Relaxed structures from a DFT study of the etch step (*N)2(*NH)Si(OH) + HF(g) → (*N)(*NH)SiF(OH) + *NH (HF breaking the Si-N back bond (to *N)) on β-Si3N4(0001) with 6.0 OH and 6.0 NH per nm²

They can include metastable forms, forms that only their symmetry keeps from distorting, and reference structures, such as a clean host or a free molecule. Many lattices were held, and may come from another functional. Learned potentials proposed many of the starting structures, and made any amorphous part.

A slab (1 F, 37 H, 60 N, 9 O and 45 Si atoms), relaxed in r2SCAN+rVV10 with the first 60 atoms held:
152
Lattice="13.1581 0 0 -6.5791 11.3953 0 0 0 25" pbc="T T F"
H 10.907 0.976 6
H 6.859 1.361 6
H 1.971 1.461 6
H 4.328 4.775 6
H 0.28 5.159 6
H 8.55 5.26 6
H -2.251 8.573 6
H 6.859 8.958 6
H 1.971 9.058 6
H 4.546 1.866 6.36
H -0.657 2.727 6.36
H 9.269 3.005 6.359
H -2.033 5.664 6.36
H 5.922 6.525 6.36
H 2.689 6.803 6.359
H 4.546 9.463 6.36
H -0.657 10.323 6.36
H -3.89 10.602 6.359
N 8.772 0 7.197
Si 10.487 0.212 7.197
Si 7.731 1.379 7.197
Si 1.52 2.207 7.197
N -0.203 2.392 7.197
N 4.609 2.426 7.197
N 8.752 2.779 7.197
N 2.193 3.798 7.197
Si 3.908 4.011 7.197
Si 1.152 5.177 7.197
Si 8.099 6.006 7.197
N -1.97 6.225 7.197
N 6.376 6.191 7.197
N 2.173 6.577 7.197
N -4.386 7.597 7.197
Si -2.672 7.809 7.197
Si 7.731 8.975 7.197
Si 1.52 9.804 7.197
N -0.203 9.989 7.197
N 4.609 10.023 7.197
N -4.406 10.375 7.197
N 4.386 0 8.649
N 10.985 1.02 8.649
N 1.97 1.372 8.649
N 6.783 1.406 8.649
Si 5.059 1.591 8.649
Si -1.152 2.42 8.649
Si 9.251 3.586 8.649
N -2.193 3.799 8.649
N 4.406 4.818 8.649
N 0.203 5.205 8.649
N 8.549 5.171 8.649
Si -1.52 5.389 8.649
Si 5.427 6.218 8.649
Si 2.672 7.384 8.649
N 4.386 7.597 8.649
N -2.173 8.617 8.649
N 1.97 8.969 8.649
N 6.782 9.003 8.649
Si 5.059 9.188 8.649
Si -1.152 10.017 8.649
Si -3.908 11.183 8.649
N 8.77 -0.001 10.116
Si 10.49 0.196 10.096
Si 7.739 1.39 10.097
Si 1.511 2.212 10.1
N -0.217 2.394 10.099
N 4.614 2.413 10.097
N 8.766 2.789 10.097
N 2.192 3.804 10.121
Si 3.914 3.999 10.097
Si 1.161 5.193 10.094
Si 8.086 6.008 10.097
N -1.967 6.205 10.099
N 6.359 6.191 10.098
N 2.185 6.592 10.1
N -4.382 7.595 10.114
Si -2.664 7.797 10.101
Si 7.74 8.982 10.096
Si 1.5 9.807 10.096
N -0.224 9.995 10.101
N 4.616 10.006 10.1
N -4.398 10.389 10.1
N 10.988 0.995 11.546
N 6.798 1.431 11.547
N 4.414 4.798 11.547
N 0.214 5.235 11.547
N 8.524 5.17 11.546
N 1.942 8.977 11.547
N 6.797 8.985 11.539
N 1.971 1.394 11.555
Si 5.076 1.587 11.559
Si -1.165 2.397 11.557
Si 9.244 3.6 11.56
Si -1.51 5.385 11.563
Si 5.417 6.207 11.562
Si 2.669 7.413 11.558
N -2.158 8.587 11.554
Si 5.086 9.183 11.562
Si -1.17 10.004 11.568
Si -3.92 11.197 11.568
N 4.384 0.004 11.656
N -2.191 3.794 11.661
N 4.386 7.598 11.661
N -4.448 10.329 12.929
Si 10.472 0.22 13.013
Si 7.73 1.358 13.013
Si 1.539 2.218 13.01
N -0.159 2.404 12.95
N 4.566 2.45 12.964
N 8.758 2.732 12.967
Si 3.891 4.026 13.011
Si 1.163 5.172 12.989
Si 8.115 6.01 13.014
N -2.006 6.235 12.982
N 6.41 6.207 12.973
N 2.18 6.544 12.965
Si -2.689 7.829 13.03
Si 7.734 8.949 13.01
Si 1.535 9.818 13.014
N -0.167 10.019 12.968
N 4.578 10.045 12.965
N 8.773 0.002 13.135
N 2.187 3.814 13.141
N 8.774 7.585 13.135
H 4.109 1.824 13.628
H 9.529 2.638 13.63
H -2.525 5.618 13.611
H 2.953 6.446 13.625
H 6.115 6.933 13.629
H 4.128 9.424 13.639
H -0.482 10.717 13.642
H -0.528 3.016 13.672
H -4.037 10.64 13.803
H 6.027 1.968 14.242
H 8.453 4.225 14.239
H 5.258 5.207 14.248
H -0.61 5.751 14.18
O 10.902 1.085 14.332
O 6.75 1.324 14.317
O 2.088 1.367 14.303
O 4.34 4.891 14.321
O 0.18 5.182 14.319
O 8.646 5.176 14.314
H 1.868 8.042 14.25
O -2.208 8.648 14.349
O 6.761 8.891 14.321
H -1.297 8.972 14.272
O 2.064 8.992 14.319
H 6.063 9.564 14.283
H 11.843 1.304 14.374
H 1.845 1.803 15.134
H 0.342 4.02 15.39
F 0.433 3.165 15.82

A slab (1 F, 37 H, 60 N, 9 O and 45 Si atoms), relaxed in r2SCAN+rVV10 with the first 60 atoms held:
152
Lattice="13.1581 0 0 -6.5791 11.3953 0 0 0 25" pbc="T T F"
H 10.907 0.976 6
H 6.859 1.361 6
H 1.971 1.461 6
H 4.328 4.775 6
H 0.28 5.159 6
H 8.55 5.26 6
H -2.251 8.573 6
H 6.859 8.958 6
H 1.971 9.058 6
H 4.546 1.866 6.36
H -0.657 2.727 6.36
H 9.269 3.005 6.359
H -2.033 5.664 6.36
H 5.922 6.525 6.36
H 2.689 6.803 6.359
H 4.546 9.463 6.36
H -0.657 10.323 6.36
H -3.89 10.602 6.359
N 8.772 0 7.197
Si 10.487 0.212 7.197
Si 7.731 1.379 7.197
Si 1.52 2.207 7.197
N -0.203 2.392 7.197
N 4.609 2.426 7.197
N 8.752 2.779 7.197
N 2.193 3.798 7.197
Si 3.908 4.011 7.197
Si 1.152 5.177 7.197
Si 8.099 6.006 7.197
N -1.97 6.225 7.197
N 6.376 6.191 7.197
N 2.173 6.577 7.197
N -4.386 7.597 7.197
Si -2.672 7.809 7.197
Si 7.731 8.975 7.197
Si 1.52 9.804 7.197
N -0.203 9.989 7.197
N 4.609 10.023 7.197
N -4.406 10.375 7.197
N 4.386 0 8.649
N 10.985 1.02 8.649
N 1.97 1.372 8.649
N 6.783 1.406 8.649
Si 5.059 1.591 8.649
Si -1.152 2.42 8.649
Si 9.251 3.586 8.649
N -2.193 3.799 8.649
N 4.406 4.818 8.649
N 0.203 5.205 8.649
N 8.549 5.171 8.649
Si -1.52 5.389 8.649
Si 5.427 6.218 8.649
Si 2.672 7.384 8.649
N 4.386 7.597 8.649
N -2.173 8.617 8.649
N 1.97 8.969 8.649
N 6.782 9.003 8.649
Si 5.059 9.188 8.649
Si -1.152 10.017 8.649
Si -3.908 11.183 8.649
N 8.773 0.014 10.131
Si 10.498 0.21 10.108
Si 7.732 1.401 10.1
Si 1.509 2.208 10.096
N -0.219 2.411 10.119
N 4.599 2.415 10.093
N 8.769 2.791 10.099
N 2.181 3.804 10.136
Si 3.897 4.003 10.103
Si 1.154 5.195 10.104
Si 8.083 5.993 10.1
N -1.967 6.206 10.096
N 6.351 6.164 10.106
N 2.181 6.595 10.095
N 8.769 7.575 10.114
Si -2.673 7.794 10.095
Si 7.745 8.965 10.09
Si 1.505 9.819 10.091
N -0.218 9.995 10.096
N 4.617 10.016 10.101
N -4.346 10.319 10.069
N 1.955 1.283 11.447
N 6.776 1.453 11.546
N 8.557 5.176 11.542
Si 2.682 7.433 11.532
N -2.162 8.584 11.547
N 1.943 8.989 11.541
N 6.802 9.002 11.537
Si -3.893 11.142 11.533
N 10.996 1.009 11.581
Si 5.046 1.59 11.556
Si -1.125 2.413 11.604
Si 9.257 3.603 11.558
N 4.348 4.802 11.577
N 0.211 5.262 11.563
Si -1.519 5.389 11.561
Si 5.407 6.188 11.571
N 4.394 7.599 11.635
Si 5.095 9.179 11.555
Si -1.167 9.993 11.557
N -2.183 11.386 11.644
N -2.179 3.792 11.667
H 1.187 1.268 12.118
N 6.427 6.161 12.926
N -4.443 10.325 12.92
Si 10.431 0.195 12.994
Si 7.704 1.373 13.007
N 4.472 2.428 12.961
N 8.755 2.727 12.957
Si 3.814 4.012 13.024
Si 1.12 5.297 13.033
Si 8.11 6.009 13.008
N -2.038 6.24 12.969
N 2.21 6.6 12.951
Si -2.706 7.834 13.023
Si 7.72 8.947 13.02
Si 1.516 9.809 13.011
N -0.181 10.002 12.968
N 4.551 10.034 12.957
N 8.736 0 13.146
N -0.181 2.297 13.058
N 8.764 7.588 13.139
N 2.103 3.911 13.321
H 3.903 1.781 13.505
H 9.516 2.665 13.63
H -2.544 5.617 13.602
H 3.004 6.479 13.579
H 4.126 9.392 13.625
H -0.496 10.712 13.632
H -0.86 1.943 13.747
H 5.959 6.362 13.803
H -3.935 10.555 13.768
Si 1.163 2.686 14.044
H -0.687 5.919 14.087
H 5.937 1.943 14.166
H 1.882 8.045 14.241
O 10.909 1.07 14.32
F 2.113 1.428 14.334
O 6.708 1.356 14.301
H 8.391 4.243 14.257
O 4.394 4.899 14.299
O 8.634 5.181 14.32
O 0.135 5.428 14.331
O -2.215 8.653 14.34
O 6.764 8.944 14.34
H -1.301 8.969 14.252
O 2.047 9 14.328
H 6.085 9.632 14.289
H 3.935 4.723 15.127
H 10.523 0.81 15.162
O 0.644 3.01 15.55
H 0.223 3.88 15.598

A slab (1 F, 37 H, 60 N, 9 O and 45 Si atoms), relaxed in r2SCAN+rVV10 with the first 60 atoms held:
152
Lattice="13.1581 0 0 -6.5791 11.3953 0 0 0 25" pbc="T T F"
H 10.907 0.976 6
H 6.859 1.361 6
H 1.971 1.461 6
H 4.328 4.775 6
H 0.28 5.159 6
H 8.55 5.26 6
H -2.251 8.573 6
H 6.859 8.958 6
H 1.971 9.058 6
H 4.546 1.866 6.36
H -0.657 2.727 6.36
H 9.268 3.005 6.359
H -2.033 5.664 6.36
H 5.922 6.525 6.36
H 2.69 6.803 6.359
H 4.546 9.463 6.36
H -0.657 10.323 6.36
H -3.89 10.602 6.359
N 8.772 0 7.197
Si 10.487 0.212 7.197
Si 7.731 1.378 7.197
Si 1.52 2.207 7.197
N -0.203 2.392 7.197
N 4.609 2.426 7.197
N 8.752 2.779 7.197
N 2.193 3.798 7.197
Si 3.908 4.011 7.197
Si 1.152 5.177 7.197
Si 8.099 6.006 7.197
N -1.97 6.225 7.197
N 6.376 6.19 7.197
N 2.173 6.577 7.197
N -4.386 7.597 7.197
Si -2.672 7.809 7.197
Si 7.731 8.975 7.197
Si 1.52 9.804 7.197
N -0.203 9.989 7.197
N 4.609 10.023 7.197
N -4.406 10.375 7.197
N 4.386 0 8.649
N 10.985 1.02 8.649
N 1.97 1.372 8.649
N 6.782 1.406 8.649
Si 5.059 1.591 8.649
Si -1.152 2.42 8.649
Si 9.251 3.586 8.649
N -2.193 3.798 8.649
N 4.406 4.818 8.649
N 0.203 5.205 8.649
N 8.549 5.171 8.649
Si -1.52 5.39 8.649
Si 5.427 6.218 8.649
Si 2.672 7.384 8.649
N 4.386 7.597 8.649
N -2.173 8.617 8.649
N 1.97 8.969 8.649
N 6.782 9.003 8.649
Si 5.059 9.188 8.649
Si -1.152 10.017 8.649
Si -3.908 11.183 8.649
N 8.773 0.014 10.131
Si 10.496 0.214 10.109
Si 7.731 1.4 10.101
Si 1.51 2.211 10.095
N -0.219 2.415 10.119
N 4.599 2.412 10.092
N 8.769 2.79 10.1
N 2.184 3.807 10.136
Si 3.901 4 10.102
Si 1.156 5.197 10.107
Si 8.077 5.991 10.102
N -1.971 6.204 10.097
N 6.348 6.17 10.106
N 2.185 6.596 10.098
N 8.768 7.572 10.119
Si -2.673 7.793 10.095
Si 7.747 8.964 10.088
Si 1.506 9.818 10.092
N -0.218 9.992 10.098
N 4.617 10.019 10.099
N -4.345 10.318 10.07
N 1.956 1.284 11.442
N 6.775 1.452 11.546
Si 2.683 7.433 11.539
N -2.167 8.584 11.548
N 1.947 8.99 11.542
N 6.803 9.006 11.535
Si -3.892 11.147 11.532
N 10.997 1.013 11.58
Si 5.044 1.589 11.558
Si -1.121 2.418 11.607
Si 9.254 3.599 11.562
N 4.367 4.794 11.57
N 8.52 5.162 11.552
N 0.213 5.266 11.566
Si -1.516 5.389 11.563
Si 5.399 6.191 11.567
N 4.398 7.606 11.641
Si 5.094 9.188 11.552
Si -1.166 9.991 11.559
N -2.182 11.383 11.644
N -2.182 3.795 11.668
H 1.2 1.288 12.127
N -4.444 10.338 12.927
Si 10.432 0.2 12.994
Si 7.701 1.369 13.008
N 4.475 2.428 12.957
N 8.753 2.727 12.964
Si 3.819 4.015 13.04
Si 1.127 5.301 13.039
Si 8.105 6.012 13.013
N -2.048 6.24 12.964
N 6.401 6.204 12.968
N 2.218 6.601 12.957
Si -2.711 7.833 13.021
Si 7.727 8.963 13.011
Si 1.517 9.808 13.012
N -0.18 9.995 12.97
N 4.553 10.037 12.959
N 8.737 0 13.141
N -0.172 2.305 13.054
N 8.754 7.592 13.139
N 2.11 3.918 13.321
H 3.923 1.785 13.523
H 9.522 2.647 13.628
H -2.539 5.615 13.607
H 2.999 6.467 13.6
H 6.098 6.918 13.633
H 4.101 9.397 13.613
H -0.497 10.7 13.638
H -0.849 1.952 13.746
H -3.934 10.569 13.772
Si 1.171 2.697 14.052
H -0.681 5.926 14.097
H 5.938 1.932 14.188
H 8.425 4.23 14.235
H 5.295 5.151 14.202
O 10.908 1.079 14.316
O 6.711 1.345 14.304
F 2.112 1.429 14.326
O 4.371 4.87 14.321
O 8.627 5.177 14.318
O 0.137 5.432 14.332
H 1.893 8.055 14.269
O -2.23 8.65 14.343
O 6.744 8.912 14.315
H -1.312 8.957 14.271
O 2.059 9.011 14.331
H 6.054 9.592 14.268
H 10.54 0.814 15.165
O 0.63 2.999 15.551
H 0.251 3.884 15.628
